Relaxed point defects in KCu3S2 (C2/m)

Each is one defect in a periodic cell, named by the atoms that it adds and removes. Nearby atoms may have rearranged, and its site needn't be the most stable one. Unless it was free, the lattice is the bulk crystal's, which may come from another functional.

K in place of one S atom (Cu36K13S23, charge +1), relaxed in r2SCAN+rVV10:
72
Lattice="4.0768 -5.7669 7.486 4.0768 5.7669 7.486 -10.3623 -5.7669 7.5733" pbc="T T T"
Cu -2.578 -1.963 2.58
Cu 0.167 0.008 3.272
Cu 1.505 -2.037 3.47
Cu 1.52 2.055 3.487
Cu -0.761 -1.988 4.486
S 0.653 -3.811 5.111
S -2.63 -1.935 5.709
K 0.589 0.073 6.458
K -4.953 -3.801 7.183
K 2.483 -2.212 7.212
K 2.537 2.26 7.226
K -1.368 -3.932 7.762
K -8.558 -5.762 7.948
K -1.779 -0.023 8.086
S 3.597 0.01 9.134
S -3.614 -5.778 9.219
S 3.652 -3.895 9.421
S -3.572 -1.936 9.4
S 3.66 3.917 9.419
S 0.251 -1.929 9.614
S 0.259 1.893 9.621
S -6.946 -3.824 9.818
S 0.248 -5.791 9.89
Cu 1.477 -3.847 10.055
Cu 1.539 -0.023 10.135
Cu -5.659 -5.77 10.183
Cu -5.631 -1.971 10.248
Cu 3.713 -1.817 10.442
Cu 5.442 0.025 10.493
Cu 3.675 1.849 10.451
Cu -3.635 -7.652 10.586
Cu -1.847 -5.774 10.646
Cu -3.638 -3.909 10.595
Cu -3.373 -0.009 10.716
Cu -1.676 2.128 10.74
Cu -1.668 -2.16 10.762
Cu -7.783 -5.765 11.768
Cu 1.13 -1.985 11.783
Cu -0.579 -0.015 11.775
Cu 1.14 1.967 11.801
Cu -0.403 -7.445 11.869
Cu 1.662 -5.776 11.891
Cu -0.391 -4.125 11.891
Cu 3.29 -3.757 11.917
Cu -6.042 -7.679 11.953
Cu -6.047 -3.831 11.956
Cu 3.472 0.001 12.225
Cu -3.945 -5.769 12.314
Cu -3.763 -1.926 12.333
S -2.488 -7.647 12.638
S -2.479 -3.878 12.639
S 4.738 -1.967 12.601
S -2.51 0.009 12.825
S 1.355 -0.012 13.009
S 1.464 -3.842 13.196
S -5.812 -9.59 13.281
S -6.009 -5.753 13.258
S -5.811 -1.909 13.264
K -0.87 -1.966 14.661
K 6.353 0.004 14.709
K -0.946 -5.774 14.756
K -4.414 -7.684 15.336
K -4.409 -3.837 15.328
K 2.712 -1.859 15.256
S 0.501 -3.859 16.873
S -2.869 -1.958 17.306
S -2.828 -5.778 17.411
Cu -1.562 -3.812 17.729
Cu -3.559 -7.428 19.372
Cu -3.553 -4.06 19.404
Cu -1.632 -5.746 19.474
Cu 0.308 -3.837 19.817

K in place of one S atom (Cu36K13S23, charge +3), relaxed in r2SCAN+rVV10:
72
Lattice="4.0768 -5.7669 7.486 4.0768 5.7669 7.486 -10.3623 -5.7669 7.5733" pbc="T T T"
Cu -2.457 -1.972 2.782
Cu -0.288 -0.008 3.128
Cu 1.357 -2.303 3.349
Cu -0.644 -1.832 4.839
S 0.805 0.021 5.279
S -2.686 -1.922 5.761
K 1.991 -2.181 7.203
K 1.982 2.187 7.24
K -4.909 -3.835 7.326
K -1.312 -3.856 7.784
K -8.636 -5.777 7.931
K -1.288 0.002 7.865
S 3.533 -0.01 8.924
S 3.661 -3.89 9.301
S 3.67 3.862 9.325
S -3.56 -5.761 9.369
S -3.498 -1.973 9.441
S 0.426 -5.802 9.806
S 0.283 -1.976 9.825
S -7.047 -7.498 9.93
S -7.061 -4.007 9.92
S 0.274 1.91 9.875
Cu 1.536 -0.03 10.123
Cu -5.413 -1.295 10.232
Cu -5.561 -5.748 10.344
Cu 1.611 -3.849 10.251
Cu -1.621 -5.784 10.401
Cu 3.391 -1.881 10.431
Cu 3.448 1.836 10.439
Cu 5.137 -0.051 10.533
Cu -3.227 0.018 10.715
Cu -3.538 -7.598 10.757
Cu -3.458 -3.93 10.767
Cu 5.405 -3.443 10.798
Cu -1.68 -2.022 10.803
Cu -1.704 2.104 10.805
Cu -8.079 -5.745 11.177
Cu -5.944 -8.231 11.597
Cu -5.88 -3.298 11.555
Cu -0.561 0.05 11.84
Cu -0.477 -7.524 11.914
Cu -0.498 -3.986 11.908
Cu 1.173 -1.901 11.93
Cu 1.395 -5.766 11.956
Cu 1.248 1.928 11.96
Cu 3.25 0.001 12.221
Cu 3.418 -3.922 12.305
Cu -3.835 -1.866 12.384
Cu -2.963 -5.769 12.453
S 4.702 -1.862 12.454
S 4.7 1.875 12.468
S -2.491 -7.824 12.87
S -2.497 -3.715 12.905
S -2.526 0.008 12.889
S 1.377 -3.825 13.224
S 1.273 -0.001 13.248
S -5.946 -9.5 13.365
S -5.939 -2.063 13.357
K -6.04 -5.739 13.483
K 6.289 -0.012 14.703
K -0.695 -5.76 14.765
K -0.833 -1.9 14.806
K 2.768 -1.936 15.264
K -4.383 -7.864 15.508
K -4.374 -3.664 15.543
S 0.568 -3.794 16.908
S -3.087 -5.77 17.353
Cu -1.35 -4.443 17.727
Cu -3.54 -7.247 19.268
Cu -3.562 -4.34 19.273
Cu -1.519 -5.777 19.9
Cu 0.224 -3.892 19.87

K in place of one S atom (Cu36K13S23, charge -1), loosely relaxed in r2SCAN+rVV10:
72
Lattice="4.0768 -5.7669 7.486 4.0768 5.7669 7.486 -10.3623 -5.7669 7.5733" pbc="T T T"
Cu -2.403 -1.818 2.651
Cu -0.553 -0.018 3.233
Cu 1.416 -1.371 3.287
Cu 1.401 1.362 3.28
Cu -0.9 -2.049 4.697
S 0.598 -3.692 5.264
S -2.923 -2.006 5.879
K 0.568 0.023 6.338
K -5.068 -3.752 7.23
K 2.571 -2.1 7.272
K 2.582 2.12 7.275
K -1.403 -3.91 7.726
K -8.607 -5.763 7.88
K -1.694 -0.009 8.142
S -3.708 -5.765 9.085
S 3.767 -3.87 9.249
S 3.789 3.859 9.246
S 3.67 -0.002 9.394
S -3.528 -1.896 9.455
S 0.337 -1.983 9.573
S 0.342 1.965 9.587
S 0.165 -5.78 9.794
S -6.935 -3.798 9.914
Cu 1.652 -3.973 10.12
Cu -5.651 -5.759 10.227
Cu 1.512 -0.014 10.224
Cu -5.627 -1.919 10.251
Cu -1.942 -5.784 10.437
Cu -3.645 -7.618 10.525
Cu -3.638 -3.918 10.533
Cu 4.014 -1.986 10.526
Cu 4.022 1.981 10.539
Cu 5.644 -0.002 10.592
Cu -1.573 -2.221 10.775
Cu -3.291 -0.007 10.762
Cu -1.576 2.222 10.779
Cu -0.324 -7.217 11.69
Cu -0.332 -4.334 11.689
Cu 0.989 -2.058 11.775
Cu 0.993 2.064 11.789
Cu -0.629 0.002 11.906
Cu -5.791 -7.633 11.987
Cu -5.784 -3.883 11.996
Cu -7.476 -5.76 12.072
Cu 3.167 -3.731 12.146
Cu 3.631 0.005 12.214
Cu -3.79 -5.754 12.284
Cu 1.777 -5.775 12.282
Cu -3.83 -1.963 12.307
S -2.423 -7.676 12.545
S -2.419 -3.836 12.553
S 4.663 -2.078 12.74
S -2.598 0.011 12.905
S 1.412 0.001 12.881
S -5.922 -9.655 13.14
S -5.925 -1.86 13.146
S 1.164 -3.758 13.341
S -5.731 -5.756 13.432
K 6.311 -0.003 14.628
K -0.897 -5.756 14.699
K -0.982 -1.99 14.695
K 2.667 -1.865 15.212
K -4.379 -7.792 15.333
K -4.374 -3.741 15.342
S 0.559 -3.878 16.934
S -2.768 -5.772 17.135
S -2.842 -1.974 17.39
Cu -1.538 -3.86 17.727
Cu -3.743 -8.006 19.205
Cu -3.737 -3.523 19.198
Cu -2.234 -5.763 19.347
Cu 0.251 -3.798 19.789

K in place of one S atom (Cu36K13S23, charge +2, atomic moments summing to 0.7 μB), loosely relaxed in r2SCAN+rVV10:
72
Lattice="4.0768 -5.7669 7.486 4.0768 5.7669 7.486 -10.3623 -5.7669 7.5733" pbc="T T T"
Cu -2.461 -1.967 2.789
Cu -0.243 0 3.108
Cu 1.389 -2.304 3.279
Cu -0.611 -1.837 4.826
S 0.844 0.02 5.242
S -2.649 -1.926 5.77
K 1.981 -2.209 7.231
K -4.949 -3.812 7.299
K 1.95 2.231 7.267
K -1.319 -3.878 7.814
K -8.623 -5.775 7.922
K -1.3 -0.001 7.868
S 3.521 -0.009 9.026
S -3.536 -5.767 9.289
S 3.667 -3.874 9.299
S 3.66 3.863 9.315
S -3.503 -1.936 9.398
S 0.263 -1.978 9.835
S -7.006 -7.545 9.877
S 0.381 -5.799 9.852
S -7.012 -3.985 9.881
S 0.251 1.913 9.882
Cu 1.523 -0.025 10.175
Cu 1.62 -3.851 10.258
Cu -5.43 -1.392 10.275
Cu -1.677 -5.778 10.526
Cu 3.447 -1.89 10.474
Cu 3.478 1.859 10.468
Cu -5.479 -5.771 10.572
Cu 5.201 -0.052 10.56
Cu -3.555 -7.644 10.656
Cu -3.489 -3.888 10.661
Cu -3.25 0.016 10.729
Cu 5.458 -3.455 10.757
Cu -1.703 -2.043 10.819
Cu -1.725 2.118 10.829
Cu -8.02 -5.766 11.108
Cu -5.873 -8.063 11.642
Cu -5.827 -3.46 11.62
Cu -0.563 0.044 11.845
Cu -0.433 -7.547 11.931
Cu -0.461 -3.975 11.899
Cu 1.181 -1.909 11.934
Cu 1.432 -5.764 11.97
Cu 1.246 1.93 11.964
Cu 3.289 0.006 12.246
Cu -3.588 -5.766 12.277
Cu 3.461 -3.909 12.309
Cu -3.773 -1.908 12.416
S 4.742 -1.864 12.477
S 4.74 1.884 12.475
S -2.48 -7.703 12.792
S -2.487 -3.83 12.812
S -2.526 0.01 12.892
S 1.408 -3.824 13.228
S 1.291 -0.004 13.228
S -5.912 -9.469 13.334
S -5.894 -2.081 13.342
K -6.392 -5.709 13.629
K -0.794 -5.759 14.719
K 6.305 -0.002 14.691
K -0.876 -1.941 14.769
K 2.75 -1.92 15.297
K -4.36 -7.802 15.43
K -4.354 -3.727 15.454
S 0.559 -3.832 16.875
S -3.042 -5.779 17.374
Cu -1.369 -4.361 17.771
Cu -3.484 -7.312 19.295
Cu -3.504 -4.261 19.271
Cu -1.495 -5.776 19.893
Cu 0.28 -3.848 19.908

Cu in place of one S atom (Cu37K12S23, charge +1), loosely relaxed in r2SCAN+rVV10:
72
Lattice="4.0768 -5.7669 7.486 4.0768 5.7669 7.486 -10.3623 -5.7669 7.5733" pbc="T T T"
Cu -2.504 -1.915 2.695
Cu -0.589 0.005 2.919
Cu 1.32 -1.758 3.315
Cu 1.326 1.76 3.319
Cu -0.743 -1.982 4.718
Cu 0.603 0.002 4.952
S 0.618 -3.799 5.152
S -2.708 -1.933 5.778
K -4.976 -3.834 7.239
K 2.267 -1.915 7.171
K 2.283 1.94 7.164
K -1.317 -3.876 7.847
K -8.531 -5.777 7.913
K -1.378 -0.001 7.911
S 3.662 0.003 9.246
S -3.547 -5.772 9.282
S 3.655 -3.809 9.273
S 3.654 3.819 9.27
S -3.563 -1.933 9.355
S 0.299 -1.932 9.811
S 0.3 1.911 9.811
S 0.285 -5.778 9.895
S -6.977 -3.886 9.975
Cu 1.572 -3.866 10.182
Cu 1.601 -0.009 10.214
Cu -5.541 -5.776 10.251
Cu -5.615 -1.962 10.289
Cu 3.7 -1.867 10.538
Cu 3.699 1.876 10.534
Cu -3.519 -7.679 10.623
Cu -3.516 -3.865 10.627
Cu 5.516 0.001 10.611
Cu -1.77 -5.777 10.719
Cu -1.716 -1.974 10.74
Cu -3.476 -0.008 10.652
Cu -1.72 1.968 10.733
Cu -7.521 -5.769 11.805
Cu -0.446 -7.606 11.881
Cu -0.442 -3.932 11.877
Cu 1.262 -1.929 11.915
Cu -0.502 0.008 11.882
Cu 1.264 1.937 11.914
Cu -5.819 -7.685 12.028
Cu 1.496 -5.766 12.014
Cu -5.823 -3.847 12.025
Cu 3.341 -3.776 12.202
Cu -3.802 -1.926 12.349
Cu 3.455 0.004 12.293
Cu -3.821 -5.76 12.363
S 4.698 -1.958 12.639
S -2.493 -7.672 12.72
S -2.488 -3.844 12.722
S -2.526 0.013 12.763
S 1.375 0.004 13.194
S -5.869 -9.625 13.291
S 1.375 -3.827 13.26
S -5.867 -1.909 13.289
S -5.862 -5.766 13.354
K 6.315 0.009 14.63
K -0.887 -5.767 14.737
K -0.897 -1.919 14.723
K 2.76 -1.914 15.338
K -4.429 -7.73 15.396
K -4.427 -3.814 15.406
S 0.506 -3.849 16.841
S -2.81 -5.792 17.349
S -2.902 -1.915 17.468
Cu -1.55 -3.836 17.77
Cu -3.607 -7.736 19.36
Cu -3.608 -3.79 19.365
Cu -1.869 -5.766 19.464
Cu 0.265 -3.83 19.826

Cu in place of one S atom (Cu37K12S23, charge -1), loosely relaxed in r2SCAN+rVV10:
72
Lattice="4.0768 -5.7669 7.486 4.0768 5.7669 7.486 -10.3623 -5.7669 7.5733" pbc="T T T"
Cu -2.417 -1.886 2.701
Cu -0.664 -0.005 2.955
Cu 1.381 -1.526 3.247
Cu 1.377 1.52 3.243
Cu -0.802 -2.047 4.816
Cu 0.488 0.005 4.963
S 0.603 -3.776 5.209
S -2.878 -1.992 5.891
K -5.042 -3.758 7.247
K 2.276 -1.904 7.188
K 2.289 1.927 7.181
K -1.357 -3.886 7.81
K -8.595 -5.766 7.899
K -1.335 -0.005 7.963
S -3.713 -5.774 9.169
S 3.713 -3.83 9.233
S 3.725 3.827 9.225
S 3.667 0.003 9.317
S -3.478 -1.876 9.435
S 0.325 -1.974 9.743
S 0.337 1.951 9.751
S 0.199 -5.783 9.868
S -6.943 -3.795 9.92
Cu 1.639 -3.904 10.176
Cu -5.577 -1.928 10.25
Cu -5.699 -5.774 10.265
Cu 1.579 -0.015 10.268
Cu -3.641 -7.658 10.549
Cu -1.924 -5.786 10.493
Cu -3.639 -3.888 10.546
Cu 3.795 -1.933 10.543
Cu 3.814 1.94 10.545
Cu 5.584 0.005 10.592
Cu -3.193 -0.007 10.744
Cu -1.604 -2.234 10.872
Cu -1.601 2.225 10.861
Cu -0.28 -7.182 11.761
Cu -0.3 -4.365 11.756
Cu 1.114 -2.019 11.88
Cu -0.606 0 11.888
Cu 1.13 2.016 11.887
Cu -5.818 -7.645 11.998
Cu -5.816 -3.878 12.002
Cu -7.572 -5.761 12.127
Cu -3.777 -5.761 12.286
Cu 3.266 -3.715 12.295
Cu -3.832 -1.929 12.327
Cu 3.509 0.014 12.271
Cu 1.989 -5.763 12.401
S -2.402 -7.68 12.573
S -2.412 -3.836 12.579
S 4.67 -1.979 12.686
S -2.577 0.016 12.915
S 1.362 -0.002 13.063
S -5.914 -9.639 13.195
S -5.918 -1.886 13.202
S -5.73 -5.761 13.381
S 1.191 -3.77 13.365
K 6.312 0.001 14.624
K -0.963 -1.991 14.717
K -0.854 -5.77 14.75
K 2.713 -1.9 15.294
K -4.432 -7.768 15.352
K -4.433 -3.772 15.358
S 0.598 -3.901 16.916
S -2.782 -5.78 17.213
S -2.865 -1.989 17.404
Cu -1.504 -3.857 17.729
Cu -3.693 -7.93 19.252
Cu -3.687 -3.597 19.252
Cu -2.126 -5.769 19.388
Cu 0.247 -3.817 19.807

Cu in place of one S atom (Cu37K12S23, charge -3), loosely relaxed in r2SCAN+rVV10:
72
Lattice="4.0768 -5.7669 7.486 4.0768 5.7669 7.486 -10.3623 -5.7669 7.5733" pbc="T T T"
Cu -2.345 -1.876 2.789
Cu -0.637 -0.009 3.003
Cu 1.416 -1.349 3.197
Cu 1.411 1.336 3.182
Cu -0.763 -2.01 4.894
Cu 0.511 0.018 5.11
S 0.624 -3.761 5.235
S -2.887 -1.969 5.959
K -5.055 -3.745 7.241
K 2.256 -1.89 7.221
K 2.251 1.905 7.211
K -8.613 -5.764 7.837
K -1.342 -3.871 7.817
K -1.309 -0.007 8.008
S -3.684 -5.777 9.076
S 3.745 3.816 9.147
S 3.74 -3.817 9.179
S -3.477 -1.88 9.445
S 3.645 0.017 9.377
S 0.326 -2.007 9.788
S 0.331 1.961 9.834
S 0.176 -5.792 9.866
S -6.941 -3.8 9.851
Cu -5.591 -1.935 10.232
Cu -5.649 -5.781 10.294
Cu 1.718 -3.915 10.273
Cu 1.562 -0.026 10.33
Cu -3.726 -7.645 10.55
Cu -1.962 -5.802 10.518
Cu -3.68 -3.918 10.553
Cu 3.741 -1.965 10.573
Cu 5.587 -0.009 10.595
Cu 3.814 2.005 10.577
Cu -3.177 0.001 10.734
Cu -1.619 -2.257 10.885
Cu -1.635 2.272 10.889
Cu -0.24 -7.158 11.782
Cu -0.275 -4.396 11.756
Cu 1.17 -2.026 11.927
Cu -0.592 0.033 11.899
Cu -5.8 -7.63 12.016
Cu -5.786 -3.912 12.007
Cu 1.225 2.032 11.954
Cu -7.532 -5.761 12.171
Cu 3.512 0.035 12.242
Cu -3.863 -5.774 12.278
Cu -3.849 -1.941 12.297
Cu 2.007 -5.752 12.416
Cu 3.303 -3.721 12.392
S -2.394 -7.663 12.571
S -2.402 -3.849 12.57
S 4.698 -1.961 12.691
S -2.582 0.022 12.911
S -5.953 -1.884 13.146
S 1.372 -0.008 13.105
S -5.96 -9.65 13.15
S 1.166 -3.787 13.412
S -5.771 -5.762 13.525
K 6.302 0.009 14.635
K -0.979 -2 14.704
K -0.856 -5.769 14.75
K 2.735 -1.936 15.304
K -4.448 -7.799 15.354
K -4.449 -3.759 15.357
S 0.602 -3.896 16.911
S -2.796 -5.783 17.149
S -2.873 -1.999 17.329
Cu -1.514 -3.855 17.715
Cu -3.716 -8.056 19.175
Cu -3.725 -3.501 19.17
Cu -2.222 -5.768 19.341
Cu 0.224 -3.805 19.793

Cu in place of one S atom (Cu37K12S23, charge -2, atomic moments summing to 0.6 μB), relaxed in r2SCAN+rVV10:
72
Lattice="4.0768 -5.7669 7.486 4.0768 5.7669 7.486 -10.3623 -5.7669 7.5733" pbc="T T T"
Cu -2.375 -1.894 2.749
Cu -0.642 -0.009 3.016
Cu 1.378 -1.404 3.228
Cu 1.377 1.401 3.223
Cu -0.787 -2.022 4.852
Cu 0.489 0.015 5.109
S 0.602 -3.763 5.232
S -2.886 -1.978 5.939
K 2.269 -1.902 7.207
K 2.264 1.912 7.207
K -5.045 -3.752 7.256
K -1.34 -3.872 7.825
K -8.622 -5.764 7.869
K -1.303 -0.005 7.993
S -3.72 -5.776 9.174
S 3.724 -3.827 9.194
S 3.731 3.823 9.166
S 3.671 0.015 9.355
S -3.471 -1.874 9.455
S 0.345 -1.995 9.789
S 0.346 1.95 9.81
S 0.196 -5.789 9.874
S -6.949 -3.784 9.897
Cu 1.687 -3.918 10.239
Cu -5.581 -1.922 10.241
Cu -5.717 -5.782 10.268
Cu 1.582 -0.024 10.296
Cu -1.927 -5.804 10.496
Cu 3.787 -1.957 10.548
Cu -3.665 -7.662 10.553
Cu -3.637 -3.896 10.554
Cu 5.598 -0.001 10.608
Cu 3.839 1.989 10.561
Cu -3.122 0.001 10.737
Cu -1.597 -2.225 10.891
Cu -1.608 2.235 10.878
Cu -0.266 -7.185 11.775
Cu -0.302 -4.365 11.76
Cu 1.162 -2.017 11.921
Cu -0.584 0.013 11.903
Cu 1.176 2.029 11.937
Cu -5.83 -7.638 11.994
Cu -5.816 -3.89 11.994
Cu -7.573 -5.757 12.166
Cu -3.783 -5.765 12.285
Cu -3.841 -1.925 12.314
Cu 3.513 0.03 12.257
Cu 1.977 -5.76 12.405
Cu 3.282 -3.72 12.351
S -2.405 -7.681 12.579
S -2.417 -3.832 12.588
S 4.67 -1.967 12.69
S -2.57 0.021 12.924
S -5.943 -9.648 13.148
S 1.375 0.001 13.104
S -5.941 -1.881 13.153
S -5.73 -5.763 13.396
S 1.176 -3.782 13.394
K 6.304 0.004 14.634
K -0.968 -1.995 14.719
K -0.842 -5.772 14.751
K 2.734 -1.93 15.305
K -4.455 -7.796 15.351
K -4.454 -3.76 15.358
S 0.601 -3.903 16.924
S -2.789 -5.784 17.158
S -2.877 -2.009 17.379
Cu -1.51 -3.868 17.717
Cu -3.732 -8.006 19.199
Cu -3.735 -3.532 19.19
Cu -2.235 -5.769 19.356
Cu 0.236 -3.819 19.804
